Relaxed crystal structures

Y2AgZn16 (R3m), relaxed in r2SCAN:
{"group": "R3m", "cell": {"a": 8.887, "c": 13.017}, "sites": [["Y", "3a", 0, 0, 0], ["Y", "3a", 0, 0, 0.3235], ["Ag", "3a", 0, 0, 0.5638], ["Zn", "3a", 0, 0, 0.7679], ["Zn", "9b", 0.1625, 0.8375, 0.1486], ["Zn", "9b", 0.1677, 0.8323, 0.4952], ["Zn", "9b", 0.1711, 0.8289, 0.8419], ["Zn", "18c", 0.0376, 0.3707, 0.3284]]}

Dy2PdZn16 (R3m), relaxed in r2SCAN:
{"group": "R3m", "cell": {"a": 8.84, "c": 12.97}, "sites": [["Dy", "3a", 0, 0, 0], ["Dy", "3a", 0, 0, 0.3277], ["Pd", "3a", 0, 0, 0.5641], ["Zn", "3a", 0, 0, 0.7657], ["Zn", "9b", 0.164, 0.836, 0.148], ["Zn", "9b", 0.1654, 0.8346, 0.4949], ["Zn", "9b", 0.1717, 0.8283, 0.8431], ["Zn", "18c", 0.0406, 0.3736, 0.3277]]}

LiPr2Zn16 (R3m), relaxed in r2SCAN:
{"group": "R3m", "cell": {"a": 8.976, "c": 13.113}, "sites": [["Li", "3a", 0, 0, -0.0001], ["Pr", "3a", 0, 0, 0.2435], ["Pr", "3a", 0, 0, 0.5677], ["Zn", "3a", 0, 0, 0.8024], ["Zn", "9b", 0.1634, 0.8366, 0.3941], ["Zn", "9b", 0.1677, 0.8323, 0.7397], ["Zn", "9b", 0.1685, 0.8315, 0.0855], ["Zn", "18c", 0.0441, 0.3774, 0.5734]]}

Ho2AuZn16 (R3m), relaxed in r2SCAN:
{"group": "R3m", "cell": {"a": 8.86, "c": 12.986}, "sites": [["Ho", "3a", 0, 0, 0], ["Ho", "3a", 0, 0, 0.3257], ["Au", "3a", 0, 0, 0.5607], ["Zn", "3a", 0, 0, 0.7662], ["Zn", "9b", 0.1615, 0.8385, 0.1498], ["Zn", "9b", 0.1684, 0.8316, 0.4964], ["Zn", "9b", 0.1713, 0.8287, 0.8434], ["Zn", "18c", 0.0365, 0.3694, 0.3295]]}

Y2PdZn16 (R3m), relaxed in r2SCAN:
{"group": "R3m", "cell": {"a": 8.854, "c": 12.984}, "sites": [["Y", "3a", 0, 0, 0], ["Y", "3a", 0, 0, 0.327], ["Pd", "3a", 0, 0, 0.5643], ["Zn", "3a", 0, 0, 0.7654], ["Zn", "9b", 0.1641, 0.8359, 0.1482], ["Zn", "9b", 0.1653, 0.8347, 0.4947], ["Zn", "9b", 0.1714, 0.8286, 0.8427], ["Zn", "18c", 0.0412, 0.3742, 0.3276]]}

Dy2AuZn16 (R3m), relaxed in r2SCAN:
{"group": "R3m", "cell": {"a": 8.871, "c": 13.001}, "sites": [["Dy", "3a", 0, 0, 0], ["Dy", "3a", 0, 0, 0.3255], ["Au", "3a", 0, 0, 0.5608], ["Zn", "3a", 0, 0, 0.7661], ["Zn", "9b", 0.1617, 0.8383, 0.1498], ["Zn", "9b", 0.1683, 0.8317, 0.4962], ["Zn", "9b", 0.1712, 0.8288, 0.8431], ["Zn", "18c", 0.037, 0.37, 0.3293]]}

Sc2AuZn16 (R3m), relaxed in r2SCAN:
{"group": "R3m", "cell": {"a": 8.767, "c": 12.89}, "sites": [["Sc", "3a", 0, 0, 0], ["Sc", "3a", 0, 0, 0.3299], ["Au", "3a", 0, 0, 0.563], ["Zn", "3a", 0, 0, 0.77], ["Zn", "9b", 0.1607, 0.8393, 0.1515], ["Zn", "9b", 0.1687, 0.8313, 0.4993], ["Zn", "9b", 0.1723, 0.8277, 0.8469], ["Zn", "18c", 0.0312, 0.3639, 0.3323]]}
